Relaxed crystal structures

LiMgIrO4 (Imma), relaxed in r2SCAN:
{"group": "Imma", "cell": {"a": 6, "b": 6.164, "c": 8.304}, "sites": [["Li", "4e", 0, 0.25, 0.6379], ["Mg", "4c", 0.25, 0.25, 0.25], ["Ir", "4a", 0, 0, 0], ["O", "8h", 0, 0.0208, 0.2289], ["O", "8i", 0.2169, 0.25, 1.0003]]}

La2MgIrO6 (P21/c), relaxed in r2SCAN:
{"group": "P2_1/n", "cell": {"a": 5.6, "b": 5.651, "c": 7.856, "beta": 89.57}, "sites": [["La", "4e", 0.4894, 0.0419, 0.2488], ["Mg", "2d", 0, 0, 0.5], ["Ir", "2a", 0, 0, 0], ["O", "4e", 0.9189, 0.9833, 0.247], ["O", "4e", 0.2055, 0.2837, 0.0424], ["O", "4e", 0.2912, 0.789, 0.0464]]}

MgRh2O6 (P42/mnm), relaxed in r2SCAN:
{"group": "P4_2/mnm", "cell": {"a": 4.519, "c": 9.166}, "sites": [["Mg", "2a", 0, 0, 0], ["Rh", "4e", 0, 0, 0.332], ["O", "4f", 0.3121, 0.3121, 0], ["O", "8j", 0.2995, 0.2995, 0.3308]]}

MgIrO4 (I41md), relaxed in r2SCAN:
{"group": "I4_1md", "cell": {"a": 6.512, "c": 6.095}, "sites": [["Ir", "4a", 0, 0, 0], ["Mg", "4a", 0, 0, 0.4868], ["O", "8b", 0, 0.3035, 0.0004], ["O", "8b", 0, 0.3031, 0.4656]]}

MgOsO4 (I41md), relaxed in r2SCAN:
{"group": "I4_1md", "cell": {"a": 6.506, "c": 6.078}, "sites": [["Os", "4a", 0, 0, 0], ["Mg", "4a", 0, 0, 0.4854], ["O", "8b", 0, 0.299, 1.0017], ["O", "8b", 0, 0.3042, 0.4663]]}

Mg2Ru3TaO12 (I41md), relaxed in r2SCAN:
{"group": "I4_1md", "cell": {"a": 6.555, "c": 18.227}, "sites": [["Ru", "4a", 0, 0, 0.9973], ["Ru", "4a", 0, 0, 0.672], ["Ru", "4a", 0, 0, 0.332], ["Ta", "4a", 0, 0, 0.5073], ["Mg", "4a", 0, 0, 0.1666], ["Mg", "4a", 0, 0, 0.8391], ["O", "8b", 0, 0.3035, 0.9982], ["O", "8b", 0, 0.3061, 0.6696], ["O", "8b", 0, 0.295, 0.3298], ["O", "8b", 0, 0.2995, 0.5067], ["O", "8b", 0, 0.3044, 0.1754], ["O", "8b", 0, 0.3074, 0.8376]]}

MgRuVO6 (P-421m), relaxed in r2SCAN:
{"group": "P-42_1m", "cell": {"a": 4.603, "c": 8.773}, "sites": [["Mg", "2c", 0, 0.5, 0.7474], ["Ru", "2c", 0, 0.5, 0.084], ["V", "2c", 0, 0.5, 0.4281], ["O", "4e", 0.3165, 0.8165, 0.7418], ["O", "4e", 0.2974, 0.7974, 0.0768], ["O", "4e", 0.3001, 0.8001, 0.4359]]}

MgFeO(AsO4) (C2/c), relaxed in r2SCAN:
{"group": "C2/c", "cell": {"a": 7.802, "b": 7.822, "c": 7.201, "beta": 120.56}, "sites": [["Fe", "4b", 0, 0.5, 0], ["Mg", "4c", 0.25, 0.25, 0], ["As", "4e", 0, 0.1196, 0.25], ["O", "4e", 0, 0.597, 0.25], ["O", "8f", 0.0328, 0.2447, 0.0809], ["O", "8f", 0.3014, 0.4897, 0.1277]]}

Mg4Ni2PtO8 (I4/mmm), relaxed in r2SCAN:
{"group": "I4/mmm", "cell": {"a": 5.961, "c": 8.412}, "sites": [["Pt", "2a", 0, 0, 0], ["Ni", "4c", 0, 0.5, 0], ["Mg", "8f", 0.25, 0.25, 0.25], ["O", "4d", 0, 0.5, 0.25], ["O", "4e", 0, 0, 0.2402], ["O", "8h", 0.2389, 0.2389, 0]]}

MgNiPtO4 (Imma), relaxed in HSE06:
{"group": "Imma", "cell": {"a": 6.062, "b": 8.53, "c": 5.926}, "sites": [["Ni", "4a", 0, 0, 0], ["Mg", "4b", 0, 0, 0.5], ["Pt", "4c", 0.25, 0.25, 0.25], ["O", "8g", 0.25, 0.0152, 0.25], ["O", "4e", 0, 0.25, 0.0302], ["O", "4e", 0, 0.25, 0.4707]]}

Mg4Ni2GeO8 (I4/mmm), relaxed in HSE06:
{"group": "I4/mmm", "cell": {"a": 5.909, "c": 8.362}, "sites": [["Ge", "2a", 0, 0, 0], ["Ni", "4c", 0, 0.5, 0], ["Mg", "8f", 0.25, 0.25, 0.25], ["O", "4d", 0, 0.5, 0.25], ["O", "4e", 0, 0, 0.227], ["O", "8h", 0.2267, 0.2267, 0]]}

Mg4Mn2TiO8 (I4/mmm), relaxed in HSE06:
{"group": "I4/mmm", "cell": {"a": 6.063, "c": 8.566}, "sites": [["Ti", "2a", 0, 0, 0], ["Mn", "4c", 0, 0.5, 0], ["Mg", "8f", 0.25, 0.25, 0.25], ["O", "4d", 0, 0.5, 0.25], ["O", "4e", 0, 0, 0.2291], ["O", "8h", 0.2276, 0.2276, 0]]}

Mg4Fe2TiO8 (I4/mmm), relaxed in HSE06:
{"group": "I4/mmm", "cell": {"a": 5.978, "c": 8.572}, "sites": [["Ti", "2a", 0, 0, 0], ["Fe", "4c", 0, 0.5, 0], ["Mg", "8f", 0.25, 0.25, 0.25], ["O", "4d", 0, 0.5, 0.25], ["O", "4e", 0, 0, 0.2275], ["O", "8h", 0.2314, 0.2314, 0]]}

Mg4Ni2TiO8 (I4/mmm), relaxed in HSE06:
{"group": "I4/mmm", "cell": {"a": 5.932, "c": 8.403}, "sites": [["Ti", "2a", 0, 0, 0], ["Ni", "4c", 0, 0.5, 0], ["Mg", "8f", 0.25, 0.25, 0.25], ["O", "4d", 0, 0.5, 0.25], ["O", "4e", 0, 0, 0.2303], ["O", "8h", 0.2323, 0.2323, 0]]}

Mg4Mn2GeO8 (I4/mmm), relaxed in r2SCAN:
{"group": "I4/mmm", "cell": {"a": 6.041, "c": 8.528}, "sites": [["Ge", "2a", 0, 0, 0], ["Mn", "4c", 0, 0.5, 0], ["Mg", "8f", 0.25, 0.25, 0.25], ["O", "4d", 0, 0.5, 0.25], ["O", "4e", 0, 0, 0.2261], ["O", "8h", 0.2232, 0.2232, 0]]}
